Relaxed structures: Cmc21 Ge2ON2(110) on P63/mmc MoSe2(0001)

2 cells of Ge2ON2(110) on 6 of MoSe2(0001), with [1-10] along [1-100]; the film is strained by +4.9% and −2.8% in the plane and −1.2% along its normal. The learned potential PET-MAD placed the film on the substrate, for up to three pairs of terminations. DFT then relaxed up to 6 Å on each side of the interface, with the rest of the substrate held and the rest of the film rigid, and the same atoms of each slab alone.

The interface (32 Ge, 24 Mo, 32 N, 16 O and 48 Se atoms), relaxed in r2SCAN+rVV10:
152
Lattice="0 5.733 0 -9.9299 0 0 0 0 57.6" pbc="T T F"
Se -8.27 0.955 7.117
Se -4.96 0.955 7.117
Se -1.65 0.955 7.117
Se -9.925 3.822 7.117
Se -6.615 3.822 7.117
Se -3.305 3.822 7.117
Mo -9.927 1.91 8.772
Mo -6.617 1.91 8.772
Mo -3.307 1.91 8.772
Mo -8.272 4.777 8.772
Mo -4.962 4.777 8.772
Mo -1.652 4.777 8.772
Se -8.273 0.954 10.421
Se -4.963 0.954 10.421
Se -1.653 0.954 10.421
Se -9.928 3.821 10.421
Se -6.617 3.821 10.421
Se -3.308 3.821 10.421
Se -6.62 1.911 13.706
Se -3.31 1.911 13.706
Se 0 1.911 13.706
Se -8.275 4.777 13.706
Se -4.965 4.777 13.706
Se -1.655 4.777 13.706
Mo -8.275 0.956 15.365
Mo -4.965 0.956 15.365
Mo -1.655 0.956 15.365
Mo -6.62 3.822 15.365
Mo -3.31 3.822 15.365
Mo 0 3.822 15.365
Se -6.62 1.911 17.024
Se -3.31 1.911 17.024
Se 0 1.911 17.024
Se -8.275 4.777 17.024
Se -4.965 4.777 17.024
Se -1.655 4.777 17.024
Se -8.275 0.956 20.269
Se -4.965 0.956 20.269
Se -1.655 0.956 20.269
Se -6.62 3.822 20.269
Se -3.31 3.822 20.269
Se 0 3.822 20.269
Mo -6.62 1.911 21.928
Mo -3.31 1.911 21.928
Mo 0 1.911 21.928
Mo -8.275 4.777 21.928
Mo -4.965 4.777 21.928
Mo -1.655 4.777 21.928
Se -8.275 0.956 23.587
Se -4.965 0.956 23.587
Se -1.655 0.956 23.587
Se -6.62 3.822 23.587
Se -3.31 3.822 23.587
Se 0 3.822 23.587
Se -6.725 1.86 26.84
Se -5.052 4.738 26.831
Se -3.39 1.881 26.86
Se -0.101 1.905 26.894
Se -8.396 4.754 26.862
Se -1.739 4.766 26.906
Mo -8.371 0.927 28.528
Mo -5.06 0.918 28.498
Mo -6.721 3.78 28.474
Mo -3.421 3.782 28.518
Mo -1.754 0.958 28.554
Mo -0.083 3.805 28.564
Se -5.088 4.724 30.115
Se -6.703 1.88 30.163
Se -3.44 1.883 30.193
Se -0.077 1.895 30.211
Se -8.321 4.751 30.182
Se -1.79 4.776 30.193
N -9.843 5.56 32.736
N -4.907 5.561 32.815
Ge -1.599 5.205 32.963
O -7.226 3.577 33.216
O -2.28 3.602 33.194
Ge -6.536 5.177 33.228
N -2.466 0.768 33.922
N -7.469 0.746 34.032
Ge -9.267 0.536 34.278
Ge -4.232 0.567 34.305
Ge -6.724 2.363 34.45
Ge -1.755 2.394 34.402
N -9.912 2.227 34.718
N -4.944 2.234 34.74
O -9.577 5.125 35.622
O -4.549 5.154 35.654
Ge -9.211 3.43 35.935
Ge -4.227 3.443 35.944
N -2.465 3.017 35.964
N -7.432 3.055 35.974
Ge -6.715 2.724 37.621
Ge -1.75 2.724 37.621
N -9.909 3.086 37.59
N -4.944 3.092 37.589
O -7.076 1.038 38.008
O -2.111 1.038 38.008
N -7.428 3.928 38.815
N -2.463 3.928 38.815
Ge -9.197 3.733 39.143
Ge -4.232 3.733 39.143
Ge -6.714 5.565 39.245
Ge -1.749 5.565 39.245
N -9.909 5.369 39.574
N -4.945 5.369 39.574
O -9.561 2.526 40.379
O -4.596 2.526 40.379
N -7.431 0.467 40.801
N -2.466 0.467 40.801
Ge -9.198 0.841 40.767
Ge -4.233 0.841 40.767
N -9.914 0.533 42.417
N -4.949 0.533 42.417
Ge -6.715 0.159 42.452
Ge -1.75 0.159 42.452
O -7.076 4.206 42.838
O -2.111 4.206 42.838
N -7.428 1.363 43.646
N -2.463 1.363 43.646
Ge -9.197 1.167 43.973
Ge -4.232 1.167 43.973
Ge -6.714 2.999 44.076
Ge -1.749 2.999 44.076
N -9.909 2.804 44.405
N -4.945 2.804 44.405
O -9.561 5.694 45.209
O -4.596 5.694 45.209
N -7.431 3.634 45.632
N -2.466 3.634 45.632
Ge -9.198 4.009 45.598
Ge -4.233 4.009 45.598
N -9.914 3.682 47.246
N -4.949 3.682 47.246
Ge -6.722 3.301 47.28
Ge -1.757 3.301 47.28
O -7.086 1.608 47.615
O -2.121 1.608 47.615
N -7.43 4.516 48.481
N -2.465 4.516 48.481
Ge -9.204 4.354 48.782
Ge -4.239 4.354 48.782
Ge -6.752 0.451 48.953
Ge -1.787 0.451 48.953
N -4.965 0.244 49.212
N -0.001 0.244 49.212
Ge -9.004 1.548 50.022
Ge -4.039 1.548 50.022
O -9.703 3.139 50.012
O -4.738 3.139 50.012
N -7.391 1.169 50.474
N -2.426 1.169 50.474

The strained slab of Cmc21 Ge2ON2(110) alone (32 Ge, 32 N and 16 O atoms), relaxed in r2SCAN+rVV10:
80
Lattice="0 5.733 0 -9.9299 0 0 0 0 32" pbc="T T F"
N -9.874 5.533 7.132
N -4.909 5.533 7.132
O -7.252 3.584 7.607
O -2.287 3.584 7.607
Ge -6.527 5.164 7.585
Ge -1.562 5.164 7.585
N -7.462 0.745 8.387
N -2.497 0.745 8.387
Ge -9.246 0.538 8.649
Ge -4.281 0.538 8.649
Ge -6.735 2.365 8.824
Ge -1.77 2.365 8.824
N -9.925 2.21 9.118
N -4.96 2.21 9.118
O -9.58 5.118 9.993
O -4.615 5.118 9.993
Ge -9.216 3.424 10.324
Ge -4.251 3.424 10.324
N -7.442 3.039 10.36
N -2.477 3.039 10.36
Ge -6.727 2.722 12.011
Ge -1.762 2.722 12.011
N -9.921 3.088 11.977
N -4.956 3.088 11.977
O -7.089 1.037 12.398
O -2.124 1.037 12.398
N -7.44 3.926 13.205
N -2.475 3.926 13.205
Ge -9.21 3.731 13.533
Ge -4.245 3.731 13.533
Ge -6.726 5.563 13.635
Ge -1.762 5.563 13.635
N -9.922 5.367 13.964
N -4.957 5.367 13.964
O -9.573 2.524 14.769
O -4.608 2.524 14.769
N -7.444 0.465 15.191
N -2.479 0.465 15.191
Ge -9.21 0.84 15.157
Ge -4.245 0.84 15.157
Ge -6.727 0.157 16.842
Ge -1.762 0.157 16.842
N -9.926 0.532 16.807
N -4.961 0.532 16.807
O -7.089 4.204 17.228
O -2.124 4.204 17.228
N -7.44 1.361 18.036
N -2.475 1.361 18.036
Ge -9.21 1.166 18.363
Ge -4.245 1.166 18.363
Ge -6.726 2.997 18.466
Ge -1.762 2.997 18.466
N -9.922 2.802 18.795
N -4.957 2.802 18.795
O -9.573 5.692 19.599
O -4.608 5.692 19.599
N -7.444 3.633 20.022
N -2.479 3.633 20.022
Ge -9.21 4.007 19.988
Ge -4.245 4.007 19.988
N -9.926 3.68 21.636
N -4.961 3.68 21.636
Ge -6.734 3.299 21.67
Ge -1.769 3.299 21.67
O -7.098 1.606 22.005
O -2.134 1.606 22.005
N -7.442 4.514 22.871
N -2.477 4.514 22.871
Ge -9.217 4.352 23.171
Ge -4.252 4.352 23.171
Ge -6.764 0.449 23.343
Ge -1.799 0.449 23.343
N -4.978 0.242 23.602
N -0.013 0.242 23.602
Ge -9.017 1.546 24.412
Ge -4.052 1.546 24.412
O -9.715 3.137 24.402
O -4.75 3.137 24.402
N -7.403 1.167 24.864
N -2.438 1.167 24.864
